Relaxed crystal structures

Ag2CdSiTe3S (Cm), relaxed in HSE06+D3:
{"group": "Cm", "cell": {"a": 8.394, "b": 8.617, "c": 7.32, "beta": 123.85}, "sites": [["Ag", "4b", 0, 0.2214, 0], ["Cd", "2a", 0.5009, 0, 0.4645], ["Si", "2a", 0.0173, 0, 0.4632], ["Te", "2a", 0.6578, 0, 0.2086], ["Te", "4b", 0.1157, 0.2276, 0.7135], ["S", "2a", 0.1274, 0, 0.262]]}

Mg3CdTe3S (R3m), relaxed in HSE06+D3:
{"group": "R3m", "cell": {"a": 8.765, "c": 10.657}, "sites": [["Cd", "3a", 0, 0, 0.012], ["S", "3a", 0, 0, 0.2565], ["Mg", "9b", 0.1523, 0.8477, 0.3334], ["Te", "9b", 0.1617, 0.8383, 0.5897]]}

Mg4CdTe5 (I-4), relaxed in HSE06+D3:
{"group": "I-4", "cell": {"a": 10.068, "c": 6.367}, "sites": [["Cd", "2a", 0, 0, 0], ["Mg", "8g", 0.1991, 0.4002, 0.0007], ["Te", "2c", 0, 0.5, 0.25], ["Te", "8g", 0.2028, 0.8984, 0.2542]]}

Mg3CdTe4 (I-42m), relaxed in HSE06+D3:
{"group": "I-42m", "cell": {"a": 6.379, "c": 12.761}, "sites": [["Cd", "2a", 0, 0, 0], ["Mg", "2b", 0, 0, 0.5], ["Mg", "4d", 0, 0.5, 0.25], ["Te", "8i", 0.2536, 0.2536, 0.1267]]}

Mg3CdTe4 (Pmn21), relaxed in HSE06+D3:
{"group": "Pmn2_1", "cell": {"a": 9.011, "b": 7.799, "c": 7.372}, "sites": [["Cd", "2a", 0, 0.8343, 0.5], ["Mg", "2a", 0, 0.1669, -0.002], ["Mg", "4b", 0.25, 0.3341, 0.4977], ["Te", "2a", 0, 0.8335, 0.8796], ["Te", "2a", 0, 0.1716, 0.3714], ["Te", "4b", 0.247, 0.3347, 0.8712]]}

Mg4CdS5 (I4/m), relaxed in HSE06+D3:
{"group": "I4/m", "cell": {"a": 8.184, "c": 5.173}, "sites": [["Cd", "2a", 0, 0, 0], ["Mg", "8h", 0.1992, 0.3966, 0], ["S", "2b", 0, 0, 0.5], ["S", "8h", 0.3081, 0.1048, 0]]}

Na2CdSiSe4 (I-42m), relaxed in HSE06+D3:
{"group": "I-42m", "cell": {"a": 5.68, "c": 13.198}, "sites": [["Cd", "2a", 0, 0, 0], ["Si", "2b", 0, 0, 0.5], ["Na", "4d", 0, 0.5, 0.25], ["Se", "8i", 0.2795, 0.2795, 0.1065]]}

Na2CdSiSe4 (I-4), relaxed in HSE06+D3:
{"group": "I-4", "cell": {"a": 6.695, "c": 9.221}, "sites": [["Na", "2a", 0, 0, 0], ["Si", "2b", 0, 0, 0.5], ["Na", "2c", 0, 0.5, 0.25], ["Cd", "2d", 0, 0.5, 0.75], ["Se", "8g", 0.3015, 0.285, 0.1221]]}

Na2CdSiSe4 (C2), relaxed in HSE06+D3:
{"group": "I2", "cell": {"a": 6.701, "b": 8.673, "c": 6.775, "beta": 100.37}, "sites": [["Na", "2a", 0, 0.967, 0], ["Si", "2a", 0, 0.5308, 0], ["Na", "2b", 0.5, 0.1961, 0], ["Cd", "2b", 0.5, 0.7587, 0], ["Se", "4c", 0.2719, 0.1748, 0.292], ["Se", "4c", 0.7029, 0.9196, 0.3045]]}

Mg4CdTe5 (I-4m2), relaxed in HSE06+D3:
{"group": "I-4m2", "cell": {"a": 4.511, "c": 31.758}, "sites": [["Cd", "2a", 0, 0, 0], ["Mg", "4e", 0, 0, 0.2003], ["Mg", "4e", 0, 0, 0.3989], ["Te", "4f", 0, 0.5, 0.0518], ["Te", "4f", 0, 0.5, 0.6507], ["Te", "2c", 0, 0.5, 0.25]]}

Mg4CdTe5 (Cm), relaxed in HSE06+D3:
{"group": "Cm", "cell": {"a": 14.932, "b": 4.508, "c": 11.024, "beta": 119.56}, "sites": [["Cd", "2a", 0, 0, 0], ["Mg", "2a", 0.198, 0, 0.7983], ["Mg", "2a", 0.3989, 0, 0.5969], ["Mg", "2a", 0.6004, 0, 0.401], ["Mg", "2a", 0.8, 0, 0.1999], ["Te", "2a", 0.0004, 0, 0.254], ["Te", "2a", 0.2029, 0, 0.0504], ["Te", "2a", 0.3963, 0, 0.8443], ["Te", "2a", 0.5991, 0, 0.6499], ["Te", "2a", 0.7992, 0, 0.4486]]}

Mg4CdTe5 (P63/mmc), relaxed in HSE06+D3:
{"group": "P6_3/mmc", "cell": {"a": 4.144, "c": 33.673}, "sites": [["Cd", "2a", 0, 0, 0], ["Mg", "4e", 0, 0, 0.1014], ["Mg", "4e", 0, 0, 0.2005], ["Te", "4f", "1/3", "2/3", 0.0524], ["Te", "4f", "1/3", "2/3", 0.651], ["Te", "2c", "1/3", "2/3", 0.25]]}

Mg4CdTe5 (I4/m), relaxed in HSE06+D3:
{"group": "I4/m", "cell": {"a": 9.249, "c": 5.843}, "sites": [["Cd", "2a", 0, 0, 0], ["Mg", "8h", 0.2002, 0.3969, 0], ["Te", "2b", 0, 0, 0.5], ["Te", "8h", 0.3049, 0.102, 0]]}
